Relaxed surfaces of TaFePd6 (P4/mmm)

Miller indices refer to the conventional cell with roughly a = 3.9 Å, c = 7.9 Å. A slab's termination, or an adsorbate's site, needn't be the most stable one. Unless it was free, the lattice is the bulk crystal's, which may come from another functional.

A (001) slab (2 Fe, 12 Pd and 2 Ta atoms, net moment 7.9 μB), relaxed in RPBE with the first 8 atoms held:
16
Lattice="3.9789 0 0 0 3.9789 0 0 0 28.6437" pbc="T T F"
Pd 0 0 6.105
Fe 1.989 1.989 6.394
Pd 1.989 0 8.159
Pd 0 1.989 8.159
Ta 0 0 10.131
Pd 1.989 1.989 10.131
Pd 1.989 0 12.082
Pd 0 1.989 12.082
Pd 0 0 14.066
Fe 1.989 1.989 14.063
Pd 1.989 0 16.041
Pd 0 1.989 16.041
Ta 0 0 17.989
Pd 1.989 1.989 18.007
Pd 1.989 0 19.882
Pd 0 1.989 19.882

A (001) slab with O added as an adsorbate (8 Fe, 1 O, 48 Pd and 8 Ta atoms, net moment 31.4 μB), relaxed in RPBE with the first 32 atoms held:
65
Lattice="7.9578 0 0 0 7.9578 0 0 0 28.6437" pbc="T T F"
Pd 1.989 0 6.263
Pd 5.968 0 6.263
Pd 0 1.989 6.263
Pd 3.979 1.989 6.263
Pd 1.989 3.979 6.263
Pd 5.968 3.979 6.263
Pd 0 5.968 6.263
Pd 3.979 5.968 6.263
Pd 1.989 1.989 8.139
Pd 5.968 1.989 8.139
Pd 1.989 5.968 8.139
Pd 5.968 5.968 8.139
Ta 0 0 8.156
Ta 3.979 0 8.156
Ta 0 3.979 8.156
Ta 3.979 3.979 8.156
Pd 1.989 0 10.103
Pd 5.968 0 10.103
Pd 0 1.989 10.103
Pd 3.979 1.989 10.103
Pd 1.989 3.979 10.103
Pd 5.968 3.979 10.103
Pd 0 5.968 10.103
Pd 3.979 5.968 10.103
Pd 0 0 12.082
Pd 3.979 0 12.082
Fe 1.989 1.989 12.082
Fe 5.968 1.989 12.082
Pd 0 3.979 12.082
Pd 3.979 3.979 12.082
Fe 1.989 5.968 12.082
Fe 5.968 5.968 12.082
Pd 5.968 3.977 14.046
Pd 1.989 7.956 14.049
Pd 0.006 1.984 14.07
Pd 3.973 1.984 14.07
Pd 1.989 3.978 14.09
Pd 0.005 5.971 14.071
Pd 3.974 5.971 14.071
Pd 5.968 7.956 14.079
Pd 1.989 1.913 16.035
Pd 5.968 1.989 16.012
Ta 4.004 3.976 15.98
Ta 7.932 3.976 15.98
Pd 1.989 6.041 16.035
Pd 5.968 5.963 16.012
Ta 0.022 7.956 16.037
Ta 3.957 7.956 16.037
Pd 1.989 3.977 17.809
Pd 5.968 3.975 17.914
Pd 5.968 7.955 17.922
Pd 0.013 1.991 18.011
Pd 3.966 1.991 18.011
Pd 0.013 5.96 18.008
Pd 3.966 5.96 18.008
Pd 1.989 7.956 18.187
Fe 5.968 1.913 19.741
Fe 5.968 6.032 19.737
Fe 1.989 2.357 19.811
Fe 1.989 5.603 19.809
Pd 4.195 7.95 20.089
Pd 7.741 7.95 20.089
Pd 4.444 3.972 20.228
Pd 7.492 3.972 20.228
O 1.989 3.977 20.797

A (001) slab with O added as an adsorbate (8 Fe, 1 O, 48 Pd and 8 Ta atoms, net moment 31.7 μB), relaxed in RPBE with the first 32 atoms held:
65
Lattice="7.9578 0 0 0 7.9578 0 0 0 28.6437" pbc="T T F"
Pd 1.989 0 6.263
Pd 5.968 0 6.263
Pd 0 1.989 6.263
Pd 3.979 1.989 6.263
Pd 1.989 3.979 6.263
Pd 5.968 3.979 6.263
Pd 0 5.968 6.263
Pd 3.979 5.968 6.263
Pd 1.989 1.989 8.139
Pd 5.968 1.989 8.139
Pd 1.989 5.968 8.139
Pd 5.968 5.968 8.139
Ta 0 0 8.156
Ta 3.979 0 8.156
Ta 0 3.979 8.156
Ta 3.979 3.979 8.156
Pd 1.989 0 10.103
Pd 5.968 0 10.103
Pd 0 1.989 10.103
Pd 3.979 1.989 10.103
Pd 1.989 3.979 10.103
Pd 5.968 3.979 10.103
Pd 0 5.968 10.103
Pd 3.979 5.968 10.103
Pd 0 0 12.082
Pd 3.979 0 12.082
Fe 1.989 1.989 12.082
Fe 5.968 1.989 12.082
Pd 0 3.979 12.082
Pd 3.979 3.979 12.082
Fe 1.989 5.968 12.082
Fe 5.968 5.968 12.082
Pd 3.982 1.989 14.067
Pd 7.956 1.99 14.066
Pd 1.989 3.981 14.066
Pd 5.967 3.982 14.073
Pd 3.981 5.968 14.069
Pd 7.955 5.97 14.073
Pd 1.99 7.954 14.067
Pd 5.969 7.956 14.069
Pd 1.989 1.99 16.007
Pd 5.971 1.985 16.023
Ta -0.001 3.979 16.007
Ta 3.981 3.979 16.006
Pd 1.994 5.966 16.023
Pd 5.963 5.973 16.035
Ta 0 7.955 16.006
Ta 3.985 7.952 16.003
Pd 1.993 0.007 17.962
Pd -0.001 1.997 17.966
Pd 3.972 1.986 17.962
Pd 1.982 3.98 17.966
Pd 5.958 3.986 17.994
Pd 3.989 5.966 18.012
Pd 7.951 5.979 17.994
Pd 5.971 7.948 18.012
Fe 5.953 1.974 19.711
Fe 2.005 5.983 19.711
Fe 1.992 1.987 19.764
Fe 6.003 5.934 19.86
Pd 3.939 0.04 20.048
Pd 0.108 0.12 20.062
Pd 0.153 3.826 20.146
Pd 3.858 3.871 20.062
O 6.795 5.142 21.177

A (001) slab with CO added as an adsorbate (1 C, 8 Fe, 1 O, 48 Pd and 8 Ta atoms, net moment 30.7 μB), relaxed in RPBE with the first 32 atoms held:
66
Lattice="7.9578 0 0 0 7.9578 0 0 0 28.6437" pbc="T T F"
Pd 1.989 0 6.263
Pd 5.968 0 6.263
Pd 0 1.989 6.263
Pd 3.979 1.989 6.263
Pd 1.989 3.979 6.263
Pd 5.968 3.979 6.263
Pd 0 5.968 6.263
Pd 3.979 5.968 6.263
Pd 1.989 1.989 8.139
Pd 5.968 1.989 8.139
Pd 1.989 5.968 8.139
Pd 5.968 5.968 8.139
Ta 0 0 8.156
Ta 3.979 0 8.156
Ta 0 3.979 8.156
Ta 3.979 3.979 8.156
Pd 1.989 0 10.103
Pd 5.968 0 10.103
Pd 0 1.989 10.103
Pd 3.979 1.989 10.103
Pd 1.989 3.979 10.103
Pd 5.968 3.979 10.103
Pd 0 5.968 10.103
Pd 3.979 5.968 10.103
Pd 0 0 12.082
Pd 3.979 0 12.082
Fe 1.989 1.989 12.082
Fe 5.968 1.989 12.082
Pd 0 3.979 12.082
Pd 3.979 3.979 12.082
Fe 1.989 5.968 12.082
Fe 5.968 5.968 12.082
Pd 1.989 0.004 14.07
Pd 5.968 0.001 14.068
Pd 0.004 1.99 14.071
Pd 3.975 1.99 14.071
Pd 1.989 3.976 14.072
Pd 5.968 3.978 14.066
Pd 0.001 5.969 14.067
Pd 3.978 5.969 14.067
Ta 0.005 0.004 16.01
Ta 3.974 0.004 16.01
Pd 1.989 1.988 16.043
Pd 5.968 1.991 16.013
Ta 0.002 3.976 16.008
Ta 3.977 3.976 16.008
Pd 1.989 5.972 16.013
Pd 5.968 5.967 16.016
Pd 1.989 0 18.006
Pd 5.968 0.004 17.968
Pd 3.98 1.99 17.999
Pd 7.957 1.99 17.999
Pd 1.989 3.981 17.993
Pd 5.968 3.974 17.975
Pd 0.005 5.969 17.971
Pd 3.974 5.969 17.971
Fe 5.968 1.983 19.746
Fe 1.989 5.959 19.746
Fe 5.968 5.967 19.735
Fe 1.989 2.004 19.822
Pd 4.051 4.06 20.062
Pd 7.886 4.06 20.062
Pd 4.065 7.882 20.059
Pd 7.872 7.882 20.059
C 1.989 2.056 21.637
O 1.989 2.078 22.805

A (001) slab (8 Fe, 48 Pd and 8 Ta atoms, net moment 31.6 μB), relaxed in RPBE with the first 32 atoms held:
64
Lattice="7.9578 0 0 0 7.9578 0 0 0 28.6437" pbc="T T F"
Pd 1.989 0 6.263
Pd 5.968 0 6.263
Pd 0 1.989 6.263
Pd 3.979 1.989 6.263
Pd 1.989 3.979 6.263
Pd 5.968 3.979 6.263
Pd 0 5.968 6.263
Pd 3.979 5.968 6.263
Pd 1.989 1.989 8.139
Pd 5.968 1.989 8.139
Pd 1.989 5.968 8.139
Pd 5.968 5.968 8.139
Ta 0 0 8.156
Ta 3.979 0 8.156
Ta 0 3.979 8.156
Ta 3.979 3.979 8.156
Pd 1.989 0 10.103
Pd 5.968 0 10.103
Pd 0 1.989 10.103
Pd 3.979 1.989 10.103
Pd 1.989 3.979 10.103
Pd 5.968 3.979 10.103
Pd 0 5.968 10.103
Pd 3.979 5.968 10.103
Pd 0 0 12.082
Pd 3.979 0 12.082
Fe 1.989 1.989 12.082
Fe 5.968 1.989 12.082
Pd 0 3.979 12.082
Pd 3.979 3.979 12.082
Fe 1.989 5.968 12.082
Fe 5.968 5.968 12.082
Pd 1.989 0 14.071
Pd 5.968 0 14.076
Pd 0.001 1.989 14.073
Pd 3.978 1.989 14.073
Pd 1.989 3.978 14.075
Pd 5.968 3.978 14.07
Pd 0.001 5.968 14.073
Pd 3.978 5.968 14.073
Ta 0.004 0 16.005
Ta 3.975 0 16.005
Pd 1.989 1.982 16.033
Pd 5.968 1.994 16.031
Ta 3.982 3.978 15.999
Ta 7.955 3.978 15.999
Pd 1.989 5.975 16.032
Pd 5.968 5.963 16.03
Pd 1.989 0 18.019
Pd 0 1.988 17.996
Pd 3.979 1.988 17.996
Pd 1.989 3.978 17.976
Pd 5.968 3.98 18.001
Pd 3.98 5.967 17.989
Pd 7.957 5.967 17.989
Pd 5.968 7.957 17.973
Fe 5.968 1.971 19.749
Fe 1.989 2.037 19.754
Fe 1.989 5.928 19.752
Fe 5.968 5.99 19.757
Pd 0.008 3.984 20.046
Pd 3.971 3.984 20.046
Pd 4.02 7.943 20.048
Pd 7.917 7.943 20.048
